Relaxed structures from a DFT study of gaseous GeCl3(OSiH3); name: trichloro(siloxy)germane

They can include metastable forms and fragments. An ion may have rearranged or come apart. Learned potentials proposed many of the starting structures.

The neutral form of GeCl3(OSiH3) (3 Cl, 1 Ge, 3 H, 1 O and 1 Si atoms, singlet), relaxed in ωB97X-D3(BJ):
9
pbc="F F F"
Ge 1.152 0.763 -0.519
Cl 0.285 2.346 -1.616
Cl 1.459 1.395 1.478
Cl 2.982 0.205 -1.395
Si -1.208 -0.948 0.441
O 0.094 -0.609 -0.528
H -2.065 -1.896 -0.302
H -0.748 -1.557 1.709
H -1.95 0.302 0.733

The cation of GeCl3(OSiH3) (3 Cl, 1 Ge, 3 H, 1 O and 1 Si atoms, charge +1, doublet), relaxed in ωB97X-D3(BJ):
9
pbc="F F F"
Ge -1.193 -0.724 0.46
Cl -1.894 -2.376 -0.563
Cl 0.786 -1.289 1.373
Cl -2.385 0.008 1.98
Si 0.941 1.017 -0.783
O -0.599 0.533 -0.605
H 1.526 -0.112 0.387
H 1.246 2.332 -0.201
H 1.571 0.611 -2.047

The anion of GeCl3(OSiH3) (3 Cl, 1 Ge, 3 H, 1 O and 1 Si atoms, charge -1, doublet), relaxed in ωB97X-D3(BJ):
9
pbc="F F F"
Ge -0.35 -1.538 -0.514
Cl 0.889 -2.354 1.146
Cl 1.339 -0.727 -1.977
Cl -2.424 -2.524 -0.117
Si 0.132 1.417 0.275
O -0.781 0.076 0.138
H 0.186 2.213 -0.981
H -0.513 2.287 1.303
H 1.521 1.15 0.727

The neutral form of GeCl2(OSiH3) (2 Cl, 1 Ge, 3 H, 1 O and 1 Si atoms, doublet), relaxed in ωB97X-D3(BJ):
8
pbc="F F F"
Ge 1.083 -0.712 -1.269
Cl 3.142 -0.124 -1.346
Cl -0.093 0.637 -2.471
Si -0.864 0.058 1.027
O 0.556 -0.514 0.391
H -2.019 -0.527 0.303
H -0.897 -0.351 2.448
H -0.909 1.534 0.917

The cation of GeCl2(OSiH3) (2 Cl, 1 Ge, 3 H, 1 O and 1 Si atoms, charge +1, singlet), relaxed in ωB97X-D3(BJ):
8
pbc="F F F"
Ge 1.179 -0.261 -1.155
Cl 3.198 -0.404 -1.392
Cl -0.057 -0.474 -2.771
Si -0.968 0.243 1.118
O 0.579 0.032 0.375
H -1.953 0.08 0.03
H -1.043 -0.821 2.129
H -0.935 1.606 1.666

The anion of GeCl2(OSiH3) (2 Cl, 1 Ge, 3 H, 1 O and 1 Si atoms, charge -1, singlet), relaxed in ωB97X-D3(BJ):
8
pbc="F F F"
Ge 1.274 -0.965 -1.367
Cl 1.316 -2.5 0.365
Cl 2.392 0.731 -0.236
Si -0.964 0.542 0.252
O -0.408 -0.312 -1.008
H -2.443 0.321 0.355
H -0.378 0.169 1.564
H -0.79 2.014 0.074
